Relaxed crystal structures

Y2Si2O7 (P-1), relaxed in r2SCAN+rVV10:
{"group": "P-1", "cell": {"a": 6.59, "b": 6.616, "c": 11.987, "alpha": 94.42, "beta": 90.86, "gamma": 91.76}, "sites": [["Y", "2i", 0.0494, 0.3283, 0.1157], ["Y", "2i", 0.1164, 0.0919, 0.3593], ["Y", "2i", 0.3271, 0.8269, 0.1085], ["Y", "2i", 0.3717, 0.2173, 0.6327], ["Si", "2i", 0.1426, 0.6266, 0.3816], ["Si", "2i", 0.1556, 0.1487, 0.8842], ["Si", "2i", 0.3775, 0.7241, 0.5953], ["Si", "2i", 0.4885, 0.6652, 0.8251], ["O", "2i", -0.0006, 0.6663, 0.0817], ["O", "2i", 0.0025, 0.9859, 0.8144], ["O", "2i", 0.0385, 0.2276, 0.5724], ["O", "2i", 0.071, 0.4182, 0.3124], ["O", "2i", 0.2269, 0.9036, 0.6242], ["O", "2i", 0.2333, 0.085, 0.0042], ["O", "2i", 0.2859, 0.7817, 0.3136], ["O", "2i", 0.2876, 0.5729, 0.4894], ["O", "2i", 0.2999, 0.7065, 0.9064], ["O", "2i", 0.3493, 0.2121, 0.8137], ["O", "2i", 0.3545, 0.4887, 0.1254], ["O", "2i", 0.3818, 0.1383, 0.2121], ["O", "2i", 0.4021, 0.5669, 0.695], ["O", "2i", 0.415, 0.1712, 0.4464]]}

Y2Si2O7 (C2/m), relaxed in r2SCAN+rVV10:
{"group": "C2/m", "cell": {"a": 6.878, "b": 8.957, "c": 4.718, "beta": 101.7}, "sites": [["Y", "4g", 0, 0.3058, 0], ["Si", "4i", 0.2185, 0, 0.4138], ["O", "2c", 0, 0, 0.5], ["O", "4i", 0.3801, 0, 0.7156], ["O", "8j", 0.2366, 0.1495, 0.2233]]}

Y2Si2O7 (C2/m), relaxed in r2SCAN+rVV10:
{"group": "C2/m", "cell": {"a": 27.469, "b": 7.999, "c": 5.145, "beta": 94.5}, "sites": [["Y", "8j", 0.0629, 0.2355, 0.3574], ["Y", "8j", 0.187, 0.259, 0.0882], ["Si", "4i", 0.0425, 0, 0.8266], ["Si", "4i", 0.1474, 0, 0.6014], ["Si", "4i", 0.2848, 0, 0.3619], ["Si", "4i", 0.396, 0, 0.1598], ["O", "4i", 0.066, 0, 0.121], ["O", "4i", 0.0868, 0, 0.6247], ["O", "4i", 0.1743, 0, 0.8907], ["O", "4i", 0.2971, 0, 0.6729], ["O", "4i", 0.3363, 0, 0.2038], ["O", "4i", 0.4272, 0, 0.4419], ["O", "8j", 0.0165, 0.1755, 0.7416], ["O", "8j", 0.1007, 0.3331, 0.0132], ["O", "8j", 0.1511, 0.1725, 0.4427], ["O", "8j", 0.2404, 0.3339, 0.7652]]}

Y2Si2O7 (C2/c), relaxed in r2SCAN+rVV10:
{"group": "C2/c", "cell": {"a": 13.081, "b": 6.401, "c": 6.787, "beta": 111.33}, "sites": [["Y", "8f", 0.1296, 0.1417, 0.2017], ["Si", "8f", 0.1012, 0.3337, 0.7092], ["O", "4e", 0, 0.546, 0.25], ["O", "8f", 0.0611, 0.1953, 0.4897], ["O", "8f", 0.1388, 0.1523, 0.886], ["O", "8f", 0.1926, 0.4914, 0.2263]]}

Y2Si2O7 (P-1), relaxed in r2SCAN+rVV10:
{"group": "P-1", "cell": {"a": 6.518, "b": 6.646, "c": 6.726, "alpha": 65.61, "beta": 88.61, "gamma": 84.83}, "sites": [["Y", "2i", 0.1317, 0.1339, 0.2342], ["Y", "2i", 0.6113, 0.7579, 0.3294], ["Si", "2i", 0.652, 0.26, 0.2292], ["Si", "2i", 0.1224, 0.6399, 0.2058], ["O", "2i", 0.1888, 0.6178, -0.0292], ["O", "2i", 0.4742, 0.145, 0.1603], ["O", "2i", 0.8925, 0.7669, 0.1349], ["O", "2i", 0.7995, 0.046, 0.3946], ["O", "2i", 0.264, 0.8024, 0.2491], ["O", "2i", 0.1386, 0.3868, 0.3831], ["O", "2i", 0.5637, 0.4238, 0.3365]]}

Y2Si2O7 (P-1), relaxed in r2SCAN+rVV10:
{"group": "P-1", "cell": {"a": 6.552, "b": 6.612, "c": 12.88, "alpha": 76.47, "beta": 80.01, "gamma": 86.03}, "sites": [["Y", "2i", 0.9477, 0.2282, 0.369], ["Y", "2i", 0.4414, 0.8995, 0.3778], ["Y", "2i", 0.8315, 0.9323, 0.1295], ["Y", "2i", 0.3491, 0.28, 0.0881], ["Si", "2i", 0.4804, 0.3749, 0.352], ["Si", "2i", 0.9729, 0.7448, 0.3562], ["Si", "2i", 0.3036, 0.7966, 0.1383], ["Si", "2i", 0.816, 0.4116, 0.1432], ["O", "2i", 0.0984, 0.7393, 0.2316], ["O", "2i", 0.3196, 0.2429, 0.3102], ["O", "2i", 0.7831, 0.9077, 0.3157], ["O", "2i", 0.5803, 0.1903, 0.4413], ["O", "2i", 0.0796, 0.8825, 0.4223], ["O", "2i", 0.9087, 0.5172, 0.4126], ["O", "2i", 0.3876, 0.5827, 0.3821], ["O", "2i", 0.694, 0.4363, 0.2624], ["O", "2i", 0.4649, 0.9221, 0.1809], ["O", "2i", 0.0255, 0.2857, 0.1792], ["O", "2i", 0.1987, 0.9795, 0.0509], ["O", "2i", 0.6886, 0.2496, 0.1068], ["O", "2i", 0.8413, 0.6383, 0.0633], ["O", "2i", 0.4088, 0.6071, 0.0893]]}

Y2Si2O7 (P2/c), relaxed in r2SCAN+rVV10:
{"group": "P2/c", "cell": {"a": 6.63, "b": 6.675, "c": 6.559, "beta": 109.48}, "sites": [["Y", "4g", 0.2501, 0.1559, 0.0128], ["Si", "4g", 0.2118, 0.3024, 0.4675], ["O", "2e", 0, 0.2634, 0.25], ["O", "4g", 0.1474, 0.1574, 0.6403], ["O", "4g", 0.2588, 0.4723, 0.0314], ["O", "4g", 0.3884, 0.1659, 0.4051]]}

Y2Si2O7 (C2/c), relaxed in r2SCAN+rVV10:
{"group": "C2/c", "cell": {"a": 24.803, "b": 6.464, "c": 6.695, "beta": 90.02}, "sites": [["Y", "8f", 0.0623, 0.1677, 0.0826], ["Y", "8f", 0.1923, 0.142, 0.7775], ["Si", "8f", 0.0719, 0.3182, 0.5587], ["Si", "8f", 0.1757, 0.3272, 0.3078], ["O", "8f", 0.0356, 0.1495, 0.4289], ["O", "8f", 0.0434, 0.48, 0.133], ["O", "8f", 0.0968, 0.1665, 0.7374], ["O", "8f", 0.1211, 0.4029, 0.417], ["O", "8f", 0.1583, 0.2006, 0.1057], ["O", "8f", 0.1991, 0.1482, 0.452], ["O", "8f", 0.2175, 0.4863, 0.7732]]}

Y2Si2O7 (Pcca), relaxed in PBEsol:
{"group": "Pcca", "cell": {"a": 12.405, "b": 6.689, "c": 6.463}, "sites": [["Y", "8f", 0.126, 0.1543, 0.0732], ["Si", "8f", 0.1055, 0.3051, 0.5991], ["O", "4c", 0, 0.743, 0.25], ["O", "8f", 0.0712, 0.1534, 0.4062], ["O", "8f", 0.1244, 0.4676, 0.047], ["O", "8f", 0.2009, 0.1744, 0.7137]]}

Y2Si2O7 (P-1), relaxed in PBEsol:
{"group": "P-1", "cell": {"a": 6.591, "b": 6.548, "c": 12.337, "alpha": 90.39, "beta": 89.54, "gamma": 87.19}, "sites": [["Y", "2i", 0.8928, 0.1853, 0.1211], ["Y", "2i", 0.4187, 0.8773, 0.1432], ["Y", "2i", 0.1277, 0.416, 0.3396], ["Y", "2i", 0.7891, 0.8834, 0.3791], ["Si", "2i", 0.3583, 0.3333, 0.1008], ["Si", "2i", 0.9151, 0.7089, 0.1131], ["Si", "2i", 0.2718, 0.906, 0.3972], ["Si", "2i", 0.669, 0.3588, 0.3874], ["O", "2i", 0.1906, 0.3568, 0.0012], ["O", "2i", 0.5484, 0.1757, 0.0611], ["O", "2i", 0.0978, 0.8535, 0.0709], ["O", "2i", 0.9617, 0.5033, 0.1791], ["O", "2i", 0.4249, 0.5514, 0.1389], ["O", "2i", 0.2306, 0.1936, 0.1881], ["O", "2i", 0.7658, 0.873, 0.179], ["O", "2i", 0.3453, 0.8211, 0.5168], ["O", "2i", 0.1539, 0.1201, 0.4358], ["O", "2i", 0.821, 0.537, 0.4231], ["O", "2i", 0.4456, 0.4413, 0.361], ["O", "2i", 0.4715, 0.9155, 0.3216], ["O", "2i", 0.1088, 0.77, 0.3353], ["O", "2i", 0.8042, 0.2146, 0.2982]]}

Y2Si2O7 (C2), relaxed in PBEsol:
{"group": "C2", "cell": {"a": 25.571, "b": 6.549, "c": 6.629, "beta": 102.87}, "sites": [["Y", "4c", 0.0657, 0.0623, 0.2079], ["Y", "4c", 0.0594, 0.5553, 0.8917], ["Y", "4c", 0.1862, 0.8794, 0.9654], ["Y", "4c", 0.1955, 0.39, 0.2736], ["Si", "4c", 0.0744, 0.5798, 0.3684], ["Si", "4c", 0.0716, 0.077, 0.7456], ["Si", "4c", 0.1782, 0.3585, 0.8053], ["Si", "4c", 0.178, 0.8641, 0.4188], ["O", "4c", 0.1339, 0.1715, 0.7982], ["O", "4c", 0.0963, 0.4026, 0.2268], ["O", "4c", 0.0881, 0.8786, 0.9064], ["O", "4c", 0.0257, 0.6842, 0.1935], ["O", "4c", 0.0318, 0.2029, 0.8664], ["O", "4c", 0.0526, 0.0457, 0.5055], ["O", "4c", 0.0627, 0.5026, 0.5799], ["O", "4c", 0.1175, 0.7727, 0.4046], ["O", "4c", 0.1558, 0.5461, 0.9289], ["O", "4c", 0.1619, 0.0657, 0.2659], ["O", "4c", 0.2266, 0.2579, 0.9883], ["O", "4c", 0.2067, 0.7216, 0.2781], ["O", "4c", 0.2109, 0.8969, 0.6533], ["O", "4c", 0.1917, 0.4206, 0.5923]]}

Y2Si2O7 (C2), relaxed in r2SCAN+rVV10:
{"group": "C2", "cell": {"a": 25.548, "b": 6.538, "c": 6.635, "beta": 102.94}, "sites": [["Y", "4c", 0.0646, 0.0623, 0.2096], ["Y", "4c", 0.0595, 0.5559, 0.8903], ["Y", "4c", 0.1867, 0.8822, 0.9679], ["Y", "4c", 0.1956, 0.3906, 0.2775], ["Si", "4c", 0.0742, 0.5816, 0.3682], ["Si", "4c", 0.0715, 0.0766, 0.7471], ["Si", "4c", 0.1779, 0.3592, 0.8076], ["Si", "4c", 0.1778, 0.8652, 0.4206], ["O", "4c", 0.1328, 0.1766, 0.7982], ["O", "4c", 0.0957, 0.4044, 0.2276], ["O", "4c", 0.0883, 0.8804, 0.9082], ["O", "4c", 0.0259, 0.6885, 0.1948], ["O", "4c", 0.0311, 0.202, 0.8635], ["O", "4c", 0.0527, 0.0414, 0.5092], ["O", "4c", 0.062, 0.5036, 0.5771], ["O", "4c", 0.118, 0.7701, 0.4073], ["O", "4c", 0.1561, 0.5469, 0.9305], ["O", "4c", 0.1617, 0.0662, 0.2692], ["O", "4c", 0.226, 0.2552, 0.9882], ["O", "4c", 0.207, 0.7238, 0.2824], ["O", "4c", 0.2104, 0.9, 0.6536], ["O", "4c", 0.1918, 0.422, 0.5969]]}
